Relaxed structures from a DFT study of an ordered monolayer of the aminosilane C10H17NSi (O-H* + R-SiMe2(NMe2) → O-SiMe2R* + HNMe2, R = phenyl) on hydroxylated α-Al2O3(0001), with 15.3 bridging OH per nm²

They can include metastable forms, forms that only their symmetry keeps from distorting, and reference structures, such as a clean host or a free molecule. Many lattices were held, and may come from another functional. Learned potentials proposed many of the starting structures, and made any amorphous part.

A slab (35 Al, 16 C, 35 H, 60 O and 2 Si atoms), relaxed in rev-vdW-DF2 with the first 25 atoms held:
148
Lattice="-9.881 7.7793 0 -2.6948 -7.7793 0 0 0 36" pbc="T T F"
Al -2.694 -7.779 1
Al -3.592 -3.111 1
Al -8.084 -1.556 1
Al -4.49 1.556 1
Al -8.982 3.112 1
O -5.887 -5.154 1.137
O -3.316 -4.77 1.137
O -7.807 -3.214 1.137
O -5.167 -2.522 1.137
O -2.294 -2.043 1.137
O -9.658 -0.966 1.137
O -6.786 -0.487 1.137
O -4.214 -0.102 1.137
O -1.574 0.59 1.137
O -11.277 1.069 1.137
O -8.705 1.453 1.137
O -6.065 2.146 1.137
O -10.557 3.702 1.137
O -7.684 4.181 1.137
O -9.604 6.121 1.137
Al -1.796 -5.186 2.002
Al -6.287 -3.63 2.002
Al -2.694 -0.518 2.002
Al -7.185 1.038 2.002
Al -8.084 5.705 2.002
Al -4.489 -5.705 2.298
Al -5.391 -1.037 2.301
Al -9.879 0.52 2.304
Al -6.29 3.631 2.301
Al -10.777 5.187 2.298
O -2.91 -6.159 3.299
O -4.887 -4.105 3.293
O -2.072 -3.735 3.291
O -6.571 -2.172 3.303
O -3.813 -1.488 3.3
O -1.298 -0.997 3.292
O -11.058 -0.62 3.298
O -8.296 0.067 3.316
O -5.791 0.551 3.301
O -2.979 0.933 3.294
O -10.273 2.111 3.302
O -7.474 2.482 3.304
O -4.71 3.184 3.295
O -9.202 4.737 3.294
O -6.681 5.223 3.297
Al -3.582 -3.113 4.168
Al -8.088 -1.559 4.195
Al -4.495 1.557 4.168
Al -8.984 3.12 4.191
Al -9.879 7.774 4.179
Al -6.278 -3.622 4.632
Al -2.702 -0.518 4.638
Al -11.669 2.591 4.64
Al -8.084 5.707 4.642
Al -7.194 1.034 4.653
O -3.319 -4.544 5.477
O -7.779 -2.981 5.517
O -4.998 -2.616 5.519
O -2.471 -2.151 5.491
O -9.461 -1.083 5.501
O -4.225 0.124 5.509
O -1.389 0.479 5.499
O -11.455 0.973 5.524
O -8.722 1.655 5.549
O -5.877 2.044 5.488
O -3.369 2.514 5.474
O -10.365 3.575 5.515
O -7.871 4.065 5.476
O -9.611 6.347 5.492
O -6.963 -0.596 5.564
Al -4.488 -5.704 6.41
Al -6.282 3.652 6.408
Al -10.76 5.175 6.434
Al -5.387 -1.023 6.475
Al -9.881 0.494 6.463
Al -3.602 -3.085 6.747
Al -4.492 1.597 6.75
Al -8.08 -1.567 6.818
Al -0.031 0.023 6.777
Al -8.972 3.098 6.807
O -4.769 -4.211 7.588
H -6.757 -4.074 7.637
O -2.072 -3.58 7.604
O -4.003 -1.545 7.644
O -11.057 -0.454 7.596
O -2.967 1.086 7.606
O -7.39 2.759 7.637
O -4.865 3.135 7.642
O -9.366 4.666 7.646
O -6.59 5.121 7.597
O -3.12 -6.211 7.676
H -2.388 -5.549 7.661
O -1.159 -1.114 7.672
H -3.242 -0.914 7.655
O -8.543 -0.051 7.712
O -5.7 0.541 7.665
H -8.59 5.278 7.651
H -7.725 0.479 7.753
O -6.575 -1.915 7.888
H -6.935 1.933 7.894
O -10.072 2.057 7.871
H -4.467 -4.491 8.469
H -1.894 -3.415 8.549
H -0.811 -1.413 8.533
H -10.879 -0.259 8.529
H -2.81 1.269 8.547
H -6.408 4.74 8.472
H -5.408 0.307 8.572
Si -10.056 2.158 9.533
Si -6.429 -2.047 9.556
H -3.493 -1.106 9.716
H -6.097 -4.52 9.867
H -8.836 -1.365 9.962
H -12.034 0.627 10.015
H -7.745 1.328 9.962
H -4.535 -3.627 10.115
H -7.797 3.094 10.088
H -9.146 4.977 10.136
C -5.625 -3.601 10.244
H -8.573 -3.127 10.219
H -10.482 -0.254 10.251
C -8.353 2.173 10.307
C -8.141 -2.118 10.355
C -4.069 -0.483 10.399
C -10.988 0.721 10.351
C -10.858 3.672 10.39
C -5.468 -0.663 10.484
C -10.094 4.829 10.661
H -2.821 -5.119 10.921
C -2.189 -4.243 11.096
H -2.316 0.581 11.067
C -3.4 0.469 11.171
H -5.809 -3.557 11.333
H -8.05 -1.986 11.445
H -11.003 0.932 11.434
H -8.472 2.092 11.401
C -6.136 0.108 11.457
H -7.208 -0.021 11.609
C -10.497 5.769 11.611
H -9.867 6.639 11.812
C -2.598 -3.307 12.05
C -4.101 1.248 12.094
C -5.471 1.048 12.249
C -1.803 -2.197 12.323
H -3.541 -3.449 12.584
H -3.578 1.993 12.699
H -6.033 1.632 12.982
H -2.114 -1.472 13.079

A slab (35 Al, 16 C, 35 H, 60 O and 2 Si atoms), relaxed in rev-vdW-DF2 with the first 25 atoms held:
148
Lattice="-9.881 7.7793 0 -2.6948 -7.7793 0 0 0 36" pbc="T T F"
Al -2.694 -7.779 1
Al -3.592 -3.111 1
Al -8.084 -1.556 1
Al -4.49 1.556 1
Al -8.982 3.112 1
O -5.887 -5.154 1.137
O -3.316 -4.77 1.137
O -7.807 -3.214 1.137
O -5.167 -2.522 1.137
O -2.294 -2.043 1.137
O -9.658 -0.966 1.137
O -6.786 -0.487 1.137
O -4.214 -0.102 1.137
O -1.574 0.59 1.137
O -11.277 1.069 1.137
O -8.705 1.453 1.137
O -6.065 2.146 1.137
O -10.557 3.702 1.137
O -7.684 4.181 1.137
O -9.604 6.121 1.137
Al -1.796 -5.186 2.002
Al -6.287 -3.63 2.002
Al -2.694 -0.518 2.002
Al -7.185 1.038 2.002
Al -8.084 5.705 2.002
Al -4.491 -5.705 2.298
Al -0.899 -2.594 2.303
Al -5.389 -1.038 2.3
Al -9.88 0.52 2.301
Al -6.287 3.633 2.3
O -2.909 -6.153 3.297
O -4.886 -4.114 3.292
O -2.076 -3.731 3.304
O -6.575 -2.181 3.3
O -3.804 -1.494 3.303
O -1.295 -1.005 3.3
O -11.059 -0.622 3.299
O -8.308 0.07 3.301
O -5.789 0.556 3.287
O -2.976 0.928 3.284
O -10.278 2.121 3.304
O -7.469 2.496 3.296
O -4.712 3.184 3.295
O -9.2 4.733 3.313
O -6.687 5.225 3.305
Al -3.597 -3.119 4.184
Al -8.086 -1.552 4.188
Al -12.573 0.001 4.175
Al -4.489 1.553 4.162
Al -8.976 3.113 4.187
Al -6.299 -3.633 4.639
Al -2.69 -0.527 4.639
Al -7.188 1.044 4.636
Al -11.672 2.602 4.643
Al -8.088 5.707 4.652
O -3.298 -4.543 5.521
O -7.822 -2.986 5.531
O -4.983 -2.634 5.484
O -2.475 -2.162 5.54
O -9.479 -1.086 5.527
O -6.977 -0.593 5.485
O -4.221 0.112 5.48
O -1.378 0.487 5.478
O -11.452 0.966 5.501
O -8.711 1.696 5.492
O -5.883 2.035 5.487
O -3.371 2.498 5.46
O -10.394 3.607 5.55
O -7.857 4.09 5.545
O -9.605 6.346 5.511
Al -4.49 -5.711 6.407
Al -5.398 -1.037 6.406
Al -9.867 0.526 6.426
Al -0.904 -2.572 6.487
Al -6.267 3.619 6.471
Al -4.5 1.557 6.742
Al -2.701 -7.748 6.763
Al -3.624 -3.092 6.791
Al -8.105 -1.543 6.8
Al -9.003 3.149 6.787
O -4.819 -4.229 7.573
H -6.795 -4.07 7.638
O -6.531 -1.998 7.615
O -4.028 -1.528 7.645
O -1.173 -1.07 7.612
H -3.258 -0.909 7.611
O -11.045 -0.472 7.641
O -8.485 0.026 7.641
O -5.677 0.475 7.634
O -2.955 1.071 7.583
O -7.454 2.672 7.631
O -4.868 3.09 7.603
O -3.11 -6.222 7.681
H -2.334 -5.615 7.704
H -7.705 0.631 7.666
O -10.148 2.007 7.655
O -9.429 4.668 7.702
H -8.715 5.348 7.739
O -2.193 -3.464 7.92
O -9.104 -2.646 7.894
H -4.576 -4.5 8.472
H -6.377 -1.657 8.513
H -5.39 0.231 8.531
H -2.729 1.189 8.519
H -9.78 1.713 8.508
H -1.014 -1.246 8.557
H -10.912 -0.158 8.551
H -7.265 2.768 8.576
Si -8.889 -2.721 9.549
Si -2.259 -3.427 9.585
H -3.604 -0.73 9.692
H -4.744 -3.1 9.936
H -6.766 -4.066 9.963
H -5.511 2.688 10.048
H -8.622 5.489 10.014
H -11.491 2.036 10.074
H -10.032 3.081 10.094
H -4.29 -4.823 10.217
H -8.226 3.78 10.217
C -3.967 -3.772 10.323
C -5.121 3.69 10.285
C -8.194 -1.144 10.362
C -2.75 -0.664 10.372
C -11.09 3.019 10.372
C -7.849 4.801 10.378
H -6.149 -1.864 10.486
C -1.873 -1.767 10.463
H -10.119 -0.165 10.605
C -6.838 -1.047 10.725
C -9.042 -0.113 10.806
H -3.255 1.334 11.03
C -2.554 0.497 11.122
H -3.876 -3.588 11.408
C -0.833 -1.668 11.405
C -6.336 0.04 11.448
H -5.152 3.827 11.383
C -8.558 0.967 11.547
H -11.171 3.093 11.47
H -7.725 4.942 11.466
H -10.052 5.262 11.567
H -5.277 0.071 11.719
C -7.199 1.055 11.86
H -9.248 1.738 11.896
C -1.471 0.589 12.003
C -0.621 -0.505 12.155
H -6.822 1.9 12.441
H -4.003 -6.278 12.583
H -9.671 7.318 12.865

A slab (35 Al, 16 C, 35 H, 60 O and 2 Si atoms), relaxed in rev-vdW-DF2 with the first 25 atoms held:
148
Lattice="-9.881 7.7793 0 -2.6948 -7.7793 0 0 0 36" pbc="T T F"
Al -2.694 -7.779 1
Al -3.592 -3.111 1
Al -8.084 -1.556 1
Al -4.49 1.556 1
Al -8.982 3.112 1
O -5.887 -5.154 1.137
O -3.316 -4.77 1.137
O -7.807 -3.214 1.137
O -5.167 -2.522 1.137
O -2.294 -2.043 1.137
O -9.658 -0.966 1.137
O -6.786 -0.487 1.137
O -4.214 -0.102 1.137
O -1.574 0.59 1.137
O -11.277 1.069 1.137
O -8.705 1.453 1.137
O -6.065 2.146 1.137
O -10.557 3.702 1.137
O -7.684 4.181 1.137
O -9.604 6.121 1.137
Al -1.796 -5.186 2.002
Al -6.287 -3.63 2.002
Al -2.694 -0.518 2.002
Al -7.185 1.038 2.002
Al -8.084 5.705 2.002
Al -4.489 -5.704 2.299
Al -0.9 -2.593 2.304
Al -5.388 -1.039 2.301
Al -9.881 0.52 2.301
Al -6.288 3.634 2.299
O -2.908 -6.154 3.297
O -4.887 -4.114 3.293
O -2.076 -3.733 3.302
O -6.58 -2.181 3.299
O -3.802 -1.493 3.301
O -1.293 -1.004 3.3
O -11.058 -0.623 3.301
O -8.308 0.07 3.303
O -5.789 0.557 3.29
O -2.975 0.929 3.283
O -10.277 2.119 3.302
O -7.468 2.495 3.298
O -4.715 3.184 3.296
O -9.2 4.733 3.312
O -6.687 5.224 3.306
Al -3.595 -3.119 4.19
Al -8.089 -1.553 4.189
Al -12.573 0.003 4.18
Al -4.484 1.556 4.155
Al -8.979 3.112 4.181
Al -1.794 -5.181 4.646
Al -6.296 -3.631 4.639
Al -2.682 -0.53 4.64
Al -7.188 1.041 4.635
Al -8.093 5.71 4.653
O -3.297 -4.544 5.521
O -7.822 -2.993 5.54
O -4.985 -2.621 5.469
O -2.475 -2.165 5.537
O -9.475 -1.093 5.534
O -6.973 -0.595 5.487
O -4.214 0.114 5.477
O -1.384 0.492 5.482
O -11.447 0.96 5.497
O -8.704 1.694 5.497
O -5.888 2.034 5.498
O -3.386 2.501 5.463
O -10.392 3.605 5.544
O -7.856 4.091 5.541
O -9.609 6.343 5.516
Al -4.492 -5.697 6.435
Al -5.386 -1.037 6.396
Al -9.866 0.518 6.432
Al -0.915 -2.58 6.503
Al -6.275 3.617 6.458
Al -4.487 1.538 6.726
Al -2.708 -7.749 6.765
Al -3.625 -3.105 6.803
Al -8.084 -1.552 6.803
Al -9.011 3.146 6.772
O -4.801 -4.231 7.585
H -5.727 -3.897 7.607
O -6.505 -1.995 7.621
O -4.016 -1.523 7.635
O -1.174 -1.075 7.616
H -3.238 -0.912 7.616
O -11.047 -0.473 7.646
O -8.479 0.014 7.645
O -5.659 0.47 7.65
O -2.961 1.08 7.614
O -10.144 2.001 7.647
O -4.835 3.095 7.576
O -3.108 -6.224 7.668
H -2.348 -5.6 7.704
H -7.707 0.625 7.704
O -7.468 2.691 7.666
O -9.425 4.659 7.702
H -8.728 5.356 7.74
O -2.187 -3.479 7.905
O -9.086 -2.642 7.92
H -6.356 -1.631 8.51
H -10.941 -0.13 8.549
H -5.297 0.168 8.502
H -2.717 1.41 8.496
H -9.785 1.724 8.509
H -5.069 3.032 8.513
H -1.056 -1.242 8.569
H -7.432 2.979 8.592
Si -2.316 -3.495 9.575
Si -8.928 -2.599 9.576
H -3.534 -0.728 9.669
H -4.768 -3.131 9.849
H -4.36 -4.857 10.01
H -11.54 1.953 10.004
H -6.868 -4.057 10.116
H -10.085 3 10.114
H -8.612 5.819 10.066
H -5.684 2.752 10.217
H -8.401 4.077 10.157
C -4.034 -3.838 10.255
C -11.154 2.927 10.348
C -8.135 -1.069 10.376
C -2.709 -0.718 10.384
C -5.245 3.757 10.368
C -7.909 5.036 10.381
H -6.127 -1.892 10.511
C -1.893 -1.865 10.491
H -10.007 0.016 10.59
C -6.781 -1.05 10.756
C -8.934 0.003 10.814
H -3.136 1.295 11.049
C -2.487 0.42 11.161
H -3.984 -3.72 11.353
H -11.276 2.959 11.444
C -0.89 -1.83 11.477
C -6.238 -0.004 11.51
H -5.308 3.94 11.456
H -7.782 5.107 11.475
C -8.408 1.046 11.578
H -10.154 5.067 11.648
H -5.184 -0.035 11.798
C -7.055 1.046 11.928
H -9.061 1.85 11.921
C -1.442 0.446 12.088
C -0.656 -0.693 12.258
H -6.647 1.853 12.542
H -3.952 -6.437 12.686
H -9.737 7.078 13.003

A slab (35 Al, 15 H and 60 O atoms), relaxed in rev-vdW-DF2 with the first 25 atoms held:
110
Lattice="-9.881 7.7793 0 -2.6948 -7.7793 0 0 0 36" pbc="T T F"
Al -2.694 -7.779 1
Al -3.592 -3.111 1
Al -8.084 -1.556 1
Al -4.49 1.556 1
Al -8.982 3.112 1
O -5.887 -5.154 1.137
O -3.316 -4.77 1.137
O -7.807 -3.214 1.137
O -5.167 -2.522 1.137
O -2.294 -2.043 1.137
O -9.658 -0.966 1.137
O -6.786 -0.487 1.137
O -4.214 -0.102 1.137
O -1.574 0.59 1.137
O -11.277 1.069 1.137
O -8.705 1.453 1.137
O -6.065 2.146 1.137
O -10.557 3.702 1.137
O -7.684 4.181 1.137
O -9.604 6.121 1.137
Al -1.796 -5.186 2.002
Al -6.287 -3.63 2.002
Al -2.694 -0.518 2.002
Al -7.185 1.038 2.002
Al -8.084 5.705 2.002
Al -4.489 -5.704 2.301
Al -5.388 -1.037 2.3
Al -9.88 0.519 2.302
Al -6.289 3.631 2.301
Al -10.777 5.187 2.301
O -2.912 -6.156 3.302
O -4.888 -4.109 3.297
O -2.076 -3.733 3.298
O -6.568 -2.176 3.3
O -3.81 -1.487 3.303
O -1.296 -0.998 3.298
O -11.061 -0.623 3.296
O -8.301 0.065 3.298
O -5.788 0.555 3.3
O -2.977 0.934 3.299
O -10.277 2.111 3.299
O -7.468 2.487 3.3
O -4.709 3.179 3.298
O -9.201 4.732 3.299
O -6.685 5.223 3.295
Al -3.586 -3.114 4.182
Al -8.086 -1.556 4.179
Al -4.491 1.558 4.174
Al -8.983 3.11 4.19
Al -9.877 7.777 4.182
Al -6.286 -3.625 4.636
Al -2.694 -0.517 4.643
Al -7.189 1.039 4.638
Al -11.675 2.592 4.644
Al -8.089 5.701 4.642
O -3.315 -4.542 5.503
O -7.808 -2.99 5.494
O -4.979 -2.627 5.504
O -2.476 -2.147 5.511
O -9.473 -1.08 5.502
O -6.973 -0.589 5.514
O -4.222 0.127 5.512
O -1.389 0.48 5.509
O -11.462 0.96 5.508
O -8.706 1.66 5.509
O -5.88 2.038 5.511
O -3.366 2.521 5.497
O -10.367 3.578 5.511
O -7.87 4.066 5.499
O -9.608 6.342 5.5
Al -4.478 -5.7 6.433
Al -5.394 -1.036 6.424
Al -9.879 0.51 6.441
Al -6.287 3.643 6.44
Al -10.764 5.173 6.439
Al -3.611 -3.074 6.783
Al -8.116 -1.566 6.777
Al -0.023 0.017 6.782
Al -4.491 1.595 6.762
Al -8.972 3.108 6.799
O -2.07 -3.58 7.63
O -6.55 -2.005 7.613
O -11.052 -0.469 7.626
O -2.966 1.086 7.625
O -6.572 5.115 7.639
O -3.11 -6.227 7.69
H -2.346 -5.602 7.717
O -4.748 -4.212 7.672
H -6.81 -4.038 7.694
O -4.022 -1.53 7.685
O -1.154 -1.117 7.675
H -3.253 -0.911 7.713
O -8.518 -0.054 7.713
H -7.677 0.444 7.731
O -5.696 0.512 7.689
O -10.119 1.985 7.681
O -7.426 2.752 7.696
O -4.88 3.121 7.665
O -9.395 4.65 7.677
H -8.619 5.259 7.715
H -6.968 1.932 7.959
H -4.36 -4.504 8.515
H -0.755 -1.41 8.514
H -10.867 -0.238 8.549
H -5.31 0.204 8.53
H -2.782 1.333 8.545
H -9.73 1.722 8.535
H -6.346 4.735 8.504
H -1.866 -3.354 8.55
H -6.361 -1.858 8.551
